Relaxed surfaces of BiSc6Te5 (C2/m)

Miller indices refer to the conventional cell with roughly a = 7.2 Å, b = 12.5 Å, c = 7.3 Å, beta = 109.5°. A slab's termination, or an adsorbate's site, needn't be the most stable one. Unless it was free, the lattice is the bulk crystal's, which may come from another functional.

A (131) slab (4 Bi, 24 Sc and 20 Te atoms), relaxed in r2SCAN+rVV10 with the first 24 atoms held:
48
Lattice="9.2994 0 0 -3.7262 11.1553 0 0 0 23.7499" pbc="T T F"
Te 2.785 0.935 10.405
Sc 5.561 1.87 10.42
Bi 8.364 2.794 10.405
Sc 1.866 3.718 10.39
Te 4.643 4.653 10.405
Sc 7.415 5.594 10.417
Te 0.924 6.513 10.407
Sc 3.728 7.438 10.394
Te 6.5 8.371 10.405
Sc -0.027 9.305 10.415
Te 2.778 10.23 10.403
Sc -3.714 11.148 10.393
Te 9.295 0.007 13.347
Sc 2.801 0.932 13.335
Te 5.573 1.866 13.345
Te 1.85 3.724 13.343
Sc 4.658 4.643 13.333
Te 7.431 5.584 13.345
Bi 3.71 7.443 13.345
Sc -2.788 8.368 13.33
Te -0.011 9.303 13.345
Sc 8.345 2.799 13.355
Sc 0.908 6.519 13.36
Sc 2.761 10.244 13.357
Bi -0.013 9.299 7.161
Te 9.269 0.003 7.279
Te 5.572 1.873 7.295
Te 1.859 3.725 7.259
Te 7.428 5.576 7.296
Te 3.731 7.438 7.278
Sc -0.927 2.794 7.63
Sc 2.774 0.9 7.651
Sc 4.635 4.658 7.667
Sc 0.927 6.544 7.651
Sc -2.768 8.387 7.652
Sc 2.739 10.209 7.65
Sc 0.035 0.028 16.1
Sc 5.542 1.85 16.098
Sc 1.847 3.694 16.099
Sc -1.861 5.579 16.083
Sc 3.7 7.443 16.12
Sc 0 9.337 16.099
Te 8.342 2.799 16.472
Te 4.645 4.661 16.454
Te 0.915 6.513 16.491
Te 6.501 8.364 16.454
Te 2.804 10.234 16.471
Bi 2.787 0.938 16.589

A (10-1) slab (4 Bi, 24 Sc and 20 Te atoms), relaxed in r2SCAN+rVV10 with the first 24 atoms held:
48
Lattice="8.317 0 0 0 12.472 0 0 0 23.7542" pbc="T T F"
Bi 4.153 0 10.407
Te 8.311 0 10.407
Sc 2.056 2.076 10.416
Sc 6.25 2.076 10.398
Te 4.153 4.155 10.407
Te 8.311 4.157 10.407
Sc 2.056 6.236 10.424
Sc 6.249 6.236 10.39
Te 4.153 8.317 10.407
Te 8.311 8.315 10.407
Sc 2.056 10.396 10.416
Sc 6.25 10.396 10.398
Sc 0.009 0 13.331
Te 2.071 2.079 13.347
Te 6.229 2.081 13.347
Sc 0.009 4.16 13.338
Te 2.071 6.236 13.347
Bi 6.229 6.236 13.347
Sc 0.009 8.312 13.338
Te 2.071 10.393 13.347
Te 6.229 10.391 13.347
Sc 4.133 0 13.364
Sc 4.132 4.16 13.356
Sc 4.132 8.312 13.356
Bi 2.061 6.236 7.173
Te 2.05 2.064 7.294
Te 6.218 2.093 7.262
Te 6.209 6.236 7.298
Te 2.05 10.408 7.294
Te 6.218 10.379 7.262
Sc 4.151 0 7.633
Sc 8.271 0 7.67
Sc 4.11 4.172 7.654
Sc 8.314 4.189 7.654
Sc 4.11 8.3 7.654
Sc 8.314 8.283 7.654
Sc 2.068 2.047 16.1
Sc 6.272 2.064 16.1
Sc 2.111 6.236 16.084
Sc 6.231 6.236 16.121
Sc 2.068 10.425 16.1
Sc 6.272 10.408 16.1
Te 4.173 0 16.456
Te 4.164 4.143 16.492
Te 0.015 4.172 16.46
Te 0.015 8.3 16.46
Te 4.164 8.329 16.492
Bi 0.004 0 16.581
